Relaxed point defects in Ti3GaC2 (P63/mmc)

Each is one defect in a periodic cell, named by the atoms that it adds and removes. Nearby atoms may have rearranged, and its site needn't be the most stable one. Unless it was free, the lattice is the bulk crystal's, which may come from another functional.

One interstitial F atom (C36FGa18Ti54), relaxed in r2SCAN with the lattice free:
109
Lattice="4.6277 8.0154 0 4.6277 -8.0154 0 0 0 -18.2366" pbc="T T T"
C 1.544 0.888 -16.956
C 4.63 -4.457 -16.947
C 3.086 -1.783 -16.947
C 6.171 -1.784 -16.942
C 4.627 0.887 -16.947
C 7.715 0.887 -16.947
C 3.085 3.558 -16.947
C 6.171 3.559 -16.949
C 4.629 6.233 -16.947
Ti 4.63 -6.238 -15.882
Ti 3.086 -3.565 -15.878
Ti 6.171 -3.568 -15.878
Ti 1.544 -0.892 -15.882
Ti 4.627 -0.892 -15.878
Ti 7.716 -0.892 -15.878
Ti 3.085 1.777 -15.882
Ti 6.171 1.778 -15.878
Ti 4.629 4.45 -15.878
Ga 3.086 -5.347 -13.684
Ga 1.544 -2.675 -13.684
Ga 4.626 -2.676 -13.684
Ga 0.007 0.001 -13.684
Ga 3.08 0.001 -13.684
Ga 6.171 0 -13.684
Ga 1.544 2.662 -13.684
Ga 4.629 2.669 -13.684
Ga 3.089 5.339 -13.684
Ti 4.63 -6.238 -11.485
Ti 3.086 -3.565 -11.489
Ti 6.171 -3.568 -11.49
Ti 1.544 -0.892 -11.485
Ti 4.627 -0.892 -11.49
Ti 7.716 -0.892 -11.49
Ti 3.085 1.777 -11.485
Ti 6.171 1.778 -11.489
Ti 4.629 4.45 -11.489
C 4.63 -4.457 -10.421
C 3.086 -1.783 -10.421
C 6.171 -1.784 -10.426
C 1.544 0.888 -10.411
C 4.627 0.888 -10.421
C 7.715 0.888 -10.421
C 3.085 3.558 -10.421
C 6.171 3.559 -10.418
C 4.629 6.233 -10.421
Ti 3.087 -5.347 -9.132
Ti 1.544 -2.673 -9.132
Ti 4.632 -2.673 -9.131
Ti 0.003 -0.002 -9.118
Ti 3.085 -0.002 -9.118
Ti 6.171 -0.006 -9.131
Ti 1.544 2.667 -9.118
Ti 4.628 2.668 -9.132
Ti 3.083 5.342 -9.131
C 4.642 -6.245 -7.813
C 3.082 -3.568 -7.847
C 6.171 -3.56 -7.846
C 1.544 -0.878 -7.813
C 4.633 -0.896 -7.846
C 7.71 -0.896 -7.846
C 3.073 1.771 -7.813
C 6.171 1.784 -7.847
C 4.634 4.447 -7.847
Ti 4.623 -4.444 -6.779
Ti 3.093 -1.795 -6.779
Ti 4.642 0.887 -6.779
Ti 7.701 0.887 -6.779
Ti 3.092 3.571 -6.779
Ti 6.171 3.559 -6.762
Ti 4.622 6.22 -6.779
Ti 6.171 -1.784 -6.748
Ti 1.544 0.888 -6.696
Ga 3.096 -5.352 -4.565
Ga 6.171 -4.85 -4.565
Ga 1.544 -2.664 -4.565
Ga 4.574 -2.707 -4.565
Ga 3.516 -0.251 -4.565
Ga 8.827 -0.251 -4.565
Ga 6.171 0.061 -4.565
F 1.544 0.888 -4.565
Ga 4.619 2.663 -4.565
Ga 3.141 5.309 -4.565
Ti 4.623 -4.444 -2.352
Ti 3.093 -1.795 -2.352
Ti 6.171 -1.784 -2.383
Ti 1.544 0.888 -2.434
Ti 4.642 0.887 -2.352
Ti 7.701 0.887 -2.352
Ti 3.092 3.571 -2.352
Ti 6.171 3.559 -2.369
Ti 4.622 6.22 -2.352
C 4.642 -6.245 -1.318
C 3.082 -3.568 -1.284
C 6.171 -3.56 -1.285
C 1.544 -0.878 -1.318
C 4.633 -0.896 -1.285
C 7.71 -0.896 -1.285
C 3.073 1.771 -1.318
C 6.171 1.784 -1.284
C 4.634 4.447 -1.284
Ti 3.087 -5.347 0.001
Ti 1.544 -2.673 0.001
Ti 4.632 -2.673 0.001
Ti 0.003 -0.002 -0.012
Ti 3.085 -0.002 -0.012
Ti 6.171 -0.006 0.001
Ti 1.544 2.667 -0.012
Ti 4.628 2.668 0.001
Ti 3.083 5.342 0.001
